Relaxed crystal structures

FeNi7 (P-6m2), relaxed in r2SCAN:
{"group": "P-6m2", "cell": {"a": 4.951, "c": 4.028}, "sites": [["Fe", "1a", 0, 0, 0], ["Ni", "3j", 0.4986, 0.5014, 0], ["Ni", "1d", "1/3", "2/3", 0.5], ["Ni", "3k", 0.8306, 0.1694, 0.5]]}

Fe3Ni (P63/mmc), relaxed in r2SCAN:
{"group": "P6_3/mmc", "cell": {"a": 5.02, "c": 4.321}, "sites": [["Ni", "2c", "1/3", "2/3", 0.25], ["Fe", "6h", 0.8301, 0.6602, 0.25]]}

FeNi2 (Immm), relaxed in r2SCAN:
{"group": "Immm", "cell": {"a": 2.524, "b": 7.596, "c": 3.425}, "sites": [["Fe", "2a", 0, 0, 0], ["Ni", "4g", 0, 0.333, 0]]}

FeNi2 (Cmcm), relaxed in r2SCAN:
{"group": "Cmcm", "cell": {"a": 7.541, "b": 4.268, "c": 4.099}, "sites": [["Fe", "4c", 0, 0.3028, 0.25], ["Ni", "8g", 0.3322, 0.3198, 0.25]]}

FeNi3 (P63/mmc), relaxed in r2SCAN:
{"group": "P6_3/mmc", "cell": {"a": 4.97, "c": 8.108}, "sites": [["Fe", "2a", 0, 0, 0], ["Fe", "2c", "1/3", "2/3", 0.25], ["Ni", "6g", 0.5, 0, 0], ["Ni", "6h", 0.8309, 0.6618, 0.25]]}
